Relaxed structures: Fm-3m ScS(100) on P-3m1 PtSe2(0001)

11 cells of ScS(100) on 12 of PtSe2(0001), with [01-2] along [11-20]; the film is strained by +1.4% and −4.2% in the plane and +0.6% along its normal. The learned potential PET-MAD placed the film on the substrate, for up to three pairs of terminations. DFT then relaxed up to 6 Å on each side of the interface, with the rest of the substrate held and the rest of the film rigid, and the same atoms of each slab alone.

The interface (36 Pt, 55 S, 55 Sc and 72 Se atoms), relaxed in r2SCAN+rVV10:
218
Lattice="-11.1908 0 0 3.7303 -12.9221 0 0 0 40.32" pbc="T T F"
Se -5.59 -11.846 6.915
Se -1.86 -11.846 6.915
Se 1.87 -11.846 6.915
Se -7.455 -8.616 6.915
Se -3.725 -8.616 6.915
Se 0.005 -8.616 6.915
Se -9.32 -5.385 6.915
Se -5.59 -5.385 6.915
Se -1.86 -5.385 6.915
Se -7.455 -2.155 6.915
Se -3.725 -2.155 6.915
Se 0.005 -2.155 6.915
Pt -5.59 -9.693 8.22
Pt -1.86 -9.693 8.22
Pt 1.87 -9.693 8.22
Pt -7.455 -6.462 8.22
Pt -3.725 -6.462 8.22
Pt 0.005 -6.462 8.22
Pt -9.32 -3.232 8.22
Pt -5.59 -3.232 8.22
Pt -1.86 -3.232 8.22
Pt -11.186 -0.001 8.22
Pt -7.455 -0.001 8.22
Pt -3.725 -0.001 8.22
Se -7.458 -10.769 9.506
Se -3.728 -10.769 9.506
Se 0.003 -10.769 9.506
Se -5.593 -7.539 9.506
Se -1.863 -7.539 9.506
Se 1.868 -7.539 9.506
Se -7.458 -4.309 9.506
Se -3.728 -4.309 9.506
Se 0.003 -4.309 9.506
Se -9.323 -1.078 9.506
Se -5.593 -1.078 9.506
Se -1.863 -1.078 9.506
Se -5.595 -11.845 12.206
Se -1.865 -11.845 12.206
Se 1.865 -11.845 12.206
Se -7.461 -8.615 12.206
Se -3.73 -8.615 12.206
Se 0 -8.615 12.206
Se -9.326 -5.384 12.206
Se -5.595 -5.384 12.206
Se -1.865 -5.384 12.206
Se -7.461 -2.154 12.206
Se -3.73 -2.154 12.206
Se 0 -2.154 12.206
Pt -5.595 -9.692 13.509
Pt -1.865 -9.692 13.509
Pt 1.865 -9.692 13.509
Pt -7.461 -6.461 13.509
Pt -3.73 -6.461 13.509
Pt 0 -6.461 13.509
Pt -9.326 -3.231 13.509
Pt -5.595 -3.231 13.509
Pt -1.865 -3.231 13.509
Pt -7.461 0 13.509
Pt -3.73 0 13.509
Pt 0 0 13.509
Se -7.461 -10.768 14.812
Se -3.73 -10.768 14.812
Se 0 -10.768 14.812
Se -5.595 -7.538 14.812
Se -1.865 -7.538 14.812
Se 1.865 -7.538 14.812
Se -7.461 -4.307 14.812
Se -3.73 -4.307 14.812
Se 0 -4.307 14.812
Se -9.326 -1.077 14.812
Se -5.595 -1.077 14.812
Se -1.865 -1.077 14.812
Se -7.388 -8.714 17.104
Se 1.964 -11.887 17.238
Se -0.083 -8.461 17.2
Se -1.862 -11.8 17.294
Se -5.565 -11.828 17.405
Se -3.725 -8.524 17.448
Se -3.71 -2.18 17.426
Se -9.169 -5.338 17.533
Se -1.878 -5.311 17.49
Se -7.463 -2.15 17.479
Se 0.003 -2.216 17.466
Se -5.581 -5.324 17.577
Pt 1.904 -9.659 18.285
Pt 0.046 -12.857 18.55
Pt -1.809 -9.642 18.595
Pt -7.454 -12.918 18.666
Pt -3.713 -12.899 18.68
Pt -5.562 -9.633 18.652
Pt -7.349 -6.567 18.696
Pt 0.035 -6.454 18.671
Pt -3.678 -6.394 18.836
Pt -9.307 -3.191 18.838
Pt -1.858 -3.195 18.813
Pt -5.558 -3.14 18.817
Se 0.182 -10.658 19.775
Se 1.948 -7.656 19.865
Se -1.926 -0.927 20.04
Se -5.552 -0.82 20.009
Se -7.195 -10.821 20.081
Se -1.733 -7.639 20.061
Se -5.471 -7.527 20.147
Se 0.025 -4.401 20.125
Se -9.469 -1.047 20.132
Se -3.521 -10.939 20.156
Se -3.694 -4.192 20.163
Se -7.397 -3.785 20.374
Sc -7.739 -6.248 21.567
Sc 2.111 -9.686 21.665
Sc -5.565 -10.825 22.178
Sc -2.158 -12.063 22.287
Sc -1.164 -8.392 22.793
Sc -0.166 -4.936 22.842
Sc -10.277 -1.423 22.811
Sc -2.452 -0.339 22.827
S 0.053 -10.818 22.944
S -6.933 -8.604 22.887
Sc -4.691 -7.349 22.904
S 1.119 -7.246 22.906
S -2.424 -6.14 22.889
Sc -3.571 -3.834 22.889
Sc -6.957 -2.635 22.883
S -1.328 -2.641 22.878
S 3.45 -12 22.951
S -3.391 -9.649 22.974
S -5.851 -5.041 22.958
S -9.159 -3.796 22.97
S -4.706 -1.468 22.951
S -8.063 -0.199 22.961
S -2.175 -12.008 25.47
Sc 3.411 -12.008 25.517
S -5.575 -10.836 25.49
Sc 0.024 -10.832 25.519
S 2.211 -9.673 25.531
Sc -3.377 -9.642 25.535
Sc -6.792 -8.498 25.486
S -1.166 -8.485 25.467
S -4.586 -7.331 25.506
Sc 1.039 -7.323 25.478
Sc -2.382 -6.166 25.483
S -7.963 -6.141 25.539
Sc -5.756 -4.995 25.515
S -0.167 -4.976 25.5
Sc -9.143 -3.793 25.514
S -3.552 -3.799 25.507
S -6.934 -2.616 25.507
Sc -1.334 -2.616 25.483
S -10.321 -1.439 25.482
Sc -4.721 -1.443 25.53
Sc -8.114 -0.259 25.535
S -2.518 -0.27 25.486
Sc -2.19 -12.015 28.126
S 3.405 -12.015 28.126
Sc -5.582 -10.84 28.126
S 0.014 -10.84 28.126
S -3.377 -9.666 28.126
Sc 2.218 -9.666 28.126
S -6.769 -8.491 28.126
Sc -1.173 -8.491 28.126
Sc -4.564 -7.316 28.126
S 1.031 -7.316 28.126
Sc -7.955 -6.141 28.126
S -2.36 -6.141 28.126
S -5.751 -4.967 28.126
Sc -0.156 -4.967 28.126
S -9.142 -3.792 28.126
Sc -3.547 -3.792 28.126
Sc -6.938 -2.617 28.126
S -1.343 -2.617 28.126
Sc -10.329 -1.442 28.126
S -4.734 -1.442 28.126
S -8.125 -0.268 28.126
Sc -2.53 -0.268 28.126
S -2.192 -12.022 30.673
S -5.583 -10.847 30.673
S 2.217 -9.673 30.673
S -1.175 -8.498 30.673
S -4.566 -7.323 30.673
S -7.957 -6.148 30.673
S -0.157 -4.974 30.673
S -3.548 -3.799 30.673
S -6.94 -2.624 30.673
S -10.331 -1.449 30.673
S -2.531 -0.275 30.673
Sc 3.404 -12.021 30.776
Sc 0.013 -10.847 30.776
Sc -3.378 -9.672 30.776
Sc -6.769 -8.497 30.776
Sc 1.031 -7.322 30.776
Sc -2.361 -6.148 30.776
Sc -5.752 -4.973 30.776
Sc -9.143 -3.798 30.776
Sc -1.343 -2.623 30.776
Sc -4.734 -1.449 30.776
Sc -8.126 -0.274 30.776
Sc -2.192 -12.022 33.138
Sc -5.583 -10.847 33.138
Sc 2.216 -9.673 33.138
Sc -1.175 -8.498 33.138
Sc -4.566 -7.323 33.138
Sc -7.957 -6.148 33.138
Sc -0.158 -4.974 33.138
Sc -3.549 -3.799 33.138
Sc -6.94 -2.624 33.138
Sc -10.331 -1.449 33.138
Sc -2.531 -0.275 33.138
S 3.403 -12.022 33.479
S 0.012 -10.848 33.479
S -3.38 -9.673 33.479
S -6.771 -8.498 33.479
S 1.029 -7.323 33.479
S -2.362 -6.149 33.479
S -5.753 -4.974 33.479
S -9.145 -3.799 33.479
S -1.345 -2.624 33.479
S -4.736 -1.45 33.479
S -8.127 -0.275 33.479

The strained slab of Fm-3m ScS(100) alone (55 S and 55 Sc atoms), relaxed in r2SCAN+rVV10:
110
Lattice="-11.1908 0 0 3.7303 -12.9221 0 0 0 24" pbc="T T F"
S 3.453 -11.986 6.594
S 0.062 -10.811 6.594
S -3.329 -9.636 6.595
S -6.72 -8.462 6.595
S 1.079 -7.287 6.594
S -2.312 -6.112 6.594
S -5.703 -4.938 6.594
S -9.094 -3.763 6.594
S -1.294 -2.588 6.594
S -4.686 -1.413 6.595
S -8.077 -0.238 6.595
Sc -2.142 -11.986 6.979
Sc -5.534 -10.811 6.98
Sc 2.266 -9.636 6.979
Sc -1.125 -8.462 6.979
Sc -4.516 -7.287 6.979
Sc -7.907 -6.112 6.979
Sc -0.108 -4.937 6.979
Sc -3.499 -3.762 6.979
Sc -6.89 -2.588 6.979
Sc -10.281 -1.413 6.979
Sc -2.481 -0.238 6.979
Sc 3.454 -11.985 9.29
Sc 0.062 -10.81 9.29
Sc -3.329 -9.635 9.291
Sc -6.72 -8.461 9.29
Sc 1.08 -7.286 9.29
Sc -2.311 -6.111 9.29
Sc -5.703 -4.936 9.29
Sc -9.094 -3.761 9.29
Sc -1.294 -2.587 9.29
Sc -4.685 -1.413 9.29
Sc -8.076 -0.237 9.29
S -2.142 -11.985 9.453
S -5.533 -10.81 9.453
S 2.267 -9.635 9.453
S -1.125 -8.46 9.453
S -4.516 -7.286 9.453
S -7.907 -6.111 9.453
S -0.107 -4.936 9.453
S -3.498 -3.762 9.453
S -6.889 -2.587 9.453
S -10.281 -1.412 9.453
S -2.481 -0.237 9.453
Sc -2.142 -11.981 12.005
S 3.453 -11.981 12.005
Sc -5.534 -10.806 12.005
S 0.062 -10.806 12.005
S -3.329 -9.632 12.005
Sc 2.266 -9.632 12.005
S -6.72 -8.457 12.005
Sc -1.125 -8.457 12.005
Sc -4.516 -7.282 12.005
S 1.079 -7.282 12.005
Sc -7.907 -6.107 12.005
S -2.312 -6.107 12.005
S -5.703 -4.933 12.005
Sc -0.108 -4.933 12.005
S -9.094 -3.758 12.005
Sc -3.499 -3.758 12.005
Sc -6.89 -2.583 12.005
S -1.294 -2.583 12.005
Sc -10.281 -1.409 12.005
S -4.686 -1.409 12.005
S -8.077 -0.234 12.005
Sc -2.481 -0.234 12.005
S -2.144 -11.988 14.552
S -5.535 -10.813 14.552
S 2.265 -9.639 14.552
S -1.126 -8.464 14.552
S -4.518 -7.289 14.552
S -7.909 -6.114 14.552
S -0.109 -4.94 14.552
S -3.5 -3.765 14.552
S -6.891 -2.59 14.552
S -10.283 -1.415 14.552
S -2.483 -0.241 14.552
Sc 3.453 -11.987 14.654
Sc 0.061 -10.813 14.654
Sc -3.33 -9.638 14.654
Sc -6.721 -8.463 14.654
Sc 1.079 -7.288 14.654
Sc -2.312 -6.114 14.654
Sc -5.704 -4.939 14.654
Sc -9.095 -3.764 14.654
Sc -1.295 -2.59 14.654
Sc -4.686 -1.415 14.654
Sc -8.077 -0.24 14.654
Sc -2.144 -11.988 17.016
Sc -5.535 -10.813 17.016
Sc 2.264 -9.639 17.016
Sc -1.127 -8.464 17.016
Sc -4.518 -7.289 17.016
Sc -7.909 -6.114 17.016
Sc -0.109 -4.94 17.016
Sc -3.501 -3.765 17.016
Sc -6.892 -2.59 17.016
Sc -10.283 -1.416 17.016
Sc -2.483 -0.241 17.016
S 3.451 -11.988 17.358
S 0.06 -10.814 17.358
S -3.331 -9.639 17.358
S -6.722 -8.464 17.358
S 1.077 -7.289 17.358
S -2.314 -6.115 17.358
S -5.705 -4.94 17.358
S -9.096 -3.765 17.358
S -1.297 -2.59 17.358
S -4.688 -1.416 17.358
S -8.079 -0.241 17.358
